Relaxed structures: monolayer SnO on Sn(101)

The learned potential PET-MAD placed the sheet on the contact. DFT then relaxed the sheet and the contact's outer planes.

The sheet on a slab of the contact (O20Sn76), relaxed in r2SCAN+rVV10:
96
Lattice="-7.5097 -7.5097 0 11.2646 -7.5097 0 0 0 27.9564" pbc="T T F"
Sn 6.757 -9.965 6.922
Sn 2.466 -8.892 6.922
Sn -1.825 -7.819 6.922
Sn -6.117 -6.746 6.922
Sn 8.367 -5.673 6.922
Sn 4.075 -4.601 6.922
Sn -0.216 -3.528 6.922
Sn 3.472 -11.756 7.235
Sn -0.819 -10.683 7.235
Sn 9.373 -8.538 7.235
Sn 5.082 -7.465 7.235
Sn 0.79 -6.392 7.235
Sn -3.501 -5.319 7.235
Sn 2.399 -2.101 7.235
Sn 5.421 -10.695 9.564
Sn 1.13 -9.622 9.564
Sn -3.162 -8.549 9.564
Sn -7.453 -7.476 9.564
Sn 7.03 -6.404 9.564
Sn 2.739 -5.331 9.564
Sn -1.552 -4.258 9.564
Sn 2.136 -12.486 9.869
Sn 8.037 -9.268 9.869
Sn 3.745 -8.195 9.869
Sn -0.546 -7.122 9.869
Sn -4.837 -6.049 9.869
Sn 5.354 -3.904 9.869
Sn 1.063 -2.831 9.869
Sn 4.085 -11.425 12.419
Sn -0.206 -10.352 12.419
Sn -4.498 -9.279 12.419
Sn 9.985 -8.207 12.419
Sn 5.694 -7.134 12.419
Sn 1.403 -6.061 12.419
Sn -2.888 -4.988 12.419
Sn 6.7 -9.998 12.683
Sn 2.409 -8.925 12.683
Sn -1.882 -7.852 12.683
Sn -6.173 -6.78 12.683
Sn 8.31 -5.707 12.683
Sn 4.018 -4.634 12.683
Sn -0.273 -3.561 12.683
Sn -1.767 -11.188 15.031
Sn 8.516 -9.004 15.016
Sn 4.248 -7.921 15.047
Sn -0.017 -6.829 15.037
Sn -4.334 -5.734 15.047
Sn 1.498 -2.591 15.027
Sn 2.555 -12.241 15.083
Sn -3.394 -8.631 15.345
Sn 5.132 -10.817 15.368
Sn 0.819 -9.747 15.365
Sn 11.113 -7.58 15.359
Sn 6.827 -6.502 15.373
Sn -1.738 -4.352 15.412
Sn 2.553 -5.419 15.464
Sn 6.43 -9.287 18.448
Sn 2.694 -9.086 18.422
Sn 2.542 -13.027 18.538
Sn -1.188 -9.119 18.641
Sn -5.096 -5.729 18.575
Sn 6.476 -5.304 18.602
Sn -1.272 -5.658 18.685
Sn 2.668 -5.359 18.721
Sn -1.258 -1.961 18.67
Sn 2.422 -1.875 18.787
O 6.255 -11.264 19.535
O 2.663 -10.989 19.51
O 4.604 -9.171 19.615
O 0.852 -9.051 19.609
O 9.978 -7.476 19.648
O 6.475 -7.285 19.562
O 2.786 -7.238 19.723
O -3.257 -5.735 19.738
O 0.722 -5.546 19.717
O 4.306 -13.073 19.797
O 0.801 -12.879 19.847
O -1.029 -10.915 19.846
O -3.127 -9.256 19.809
O 4.64 -5.331 19.78
O 8.132 -9.39 19.853
O -5.18 -7.544 19.917
O -1.354 -3.887 19.907
O -1.197 -7.4 20.045
O 0.487 -1.953 19.98
O 2.561 -3.672 20.088
Sn 4.453 -11.079 20.772
Sn 4.651 -7.335 20.833
Sn 0.893 -10.934 20.867
Sn 0.833 -7.359 20.945
Sn 8.193 -7.391 20.892
Sn -3.271 -3.797 20.924
Sn -7.037 -7.445 21.006
Sn -3.19 -7.455 21.052
Sn 0.56 -3.801 21.099
Sn 4.578 -3.552 21.053

The sheet on a slab of the contact (O20Sn90), relaxed in r2SCAN+rVV10:
110
Lattice="-7.5097 -7.5097 0 11.2646 -7.5097 0 0 0 30.609" pbc="T T F"
Sn 2.193 -12.453 7.024
Sn 8.094 -9.235 7.024
Sn 3.802 -8.162 7.024
Sn -0.489 -7.089 7.024
Sn -4.78 -6.016 7.024
Sn 5.411 -3.87 7.024
Sn 1.12 -2.798 7.024
Sn 4.809 -11.026 7.393
Sn 0.517 -9.953 7.393
Sn -3.774 -8.88 7.393
Sn 10.709 -7.808 7.393
Sn 6.418 -6.735 7.393
Sn 2.126 -5.662 7.393
Sn -2.165 -4.589 7.393
Sn 6.757 -9.965 9.595
Sn 2.466 -8.892 9.595
Sn -1.825 -7.819 9.595
Sn -6.117 -6.746 9.595
Sn 8.367 -5.673 9.595
Sn 4.075 -4.601 9.595
Sn -0.216 -3.528 9.595
Sn 3.472 -11.756 10.062
Sn -0.819 -10.683 10.062
Sn 9.373 -8.538 10.062
Sn 5.082 -7.465 10.062
Sn 0.79 -6.392 10.062
Sn -3.501 -5.319 10.062
Sn 2.399 -2.101 10.062
Sn 5.421 -10.695 12.368
Sn 1.13 -9.622 12.368
Sn -3.162 -8.549 12.368
Sn -7.453 -7.476 12.368
Sn 7.03 -6.404 12.368
Sn 2.739 -5.331 12.368
Sn -1.552 -4.258 12.368
Sn 2.136 -12.486 12.841
Sn 8.037 -9.268 12.841
Sn 3.745 -8.195 12.841
Sn -0.546 -7.122 12.841
Sn -4.837 -6.049 12.841
Sn 5.354 -3.904 12.841
Sn 1.063 -2.831 12.841
Sn 4.085 -11.425 15.112
Sn -0.206 -10.352 15.112
Sn -4.498 -9.279 15.112
Sn 9.985 -8.207 15.112
Sn 5.694 -7.134 15.112
Sn 1.403 -6.061 15.112
Sn -2.888 -4.988 15.112
Sn 6.7 -9.998 15.577
Sn 2.409 -8.925 15.577
Sn -1.882 -7.852 15.577
Sn -6.173 -6.78 15.577
Sn 8.31 -5.707 15.577
Sn 4.018 -4.634 15.577
Sn -0.273 -3.561 15.577
Sn 2.618 -12.223 17.811
Sn -1.643 -11.181 17.803
Sn 8.634 -9.011 17.774
Sn 4.283 -7.897 17.789
Sn -0.163 -6.884 17.84
Sn 1.522 -2.619 17.822
Sn -2.05 -4.512 18.017
Sn 5.262 -10.763 18.117
Sn 0.918 -9.724 18.108
Sn -3.375 -8.73 18.085
Sn -4.758 -6.036 18.111
Sn 2.45 -5.497 18.096
Sn 6.895 -6.523 18.173
Sn -0.033 -0.064 18.341
Sn 3.964 -4.397 21.091
Sn 0.219 -4.264 21.149
Sn 0.126 -12.057 21.197
Sn 3.764 -8.3 21.194
Sn 7.577 -8.285 21.246
Sn 0.161 -8.157 21.235
Sn 3.853 -12.04 21.303
Sn -3.429 -8.025 21.273
Sn -3.599 -4.317 21.284
Sn 0.223 -0.595 21.355
O 3.835 -6.334 22.195
O 0.119 -10.128 22.32
O -3.455 -9.973 22.266
O 5.609 -8.301 22.341
O 9.539 -8.208 22.337
O 0.23 -6.149 22.284
O 2.143 -4.298 22.3
O 3.745 -10.171 22.421
O -5.312 -8.065 22.366
O 7.545 -6.466 22.432
O 5.751 -4.503 22.374
O -1.627 -4.246 22.366
O 1.925 -12.097 22.47
O 5.751 -11.944 22.459
O 1.951 -8.197 22.484
O -1.604 -8.08 22.535
O -3.461 -6.158 22.476
O 0.292 -2.409 22.465
O 3.92 -13.878 22.61
O 7.612 -10.034 22.607
Sn -1.688 -10.096 23.541
Sn 5.646 -6.384 23.5
Sn 2.063 -6.211 23.479
Sn 2.209 -2.488 23.52
Sn 1.916 -10.139 23.594
Sn 5.662 -10.076 23.628
Sn 9.429 -6.407 23.634
Sn -1.568 -6.135 23.583
Sn -1.67 -2.486 23.618
Sn -5.382 -6.263 23.651
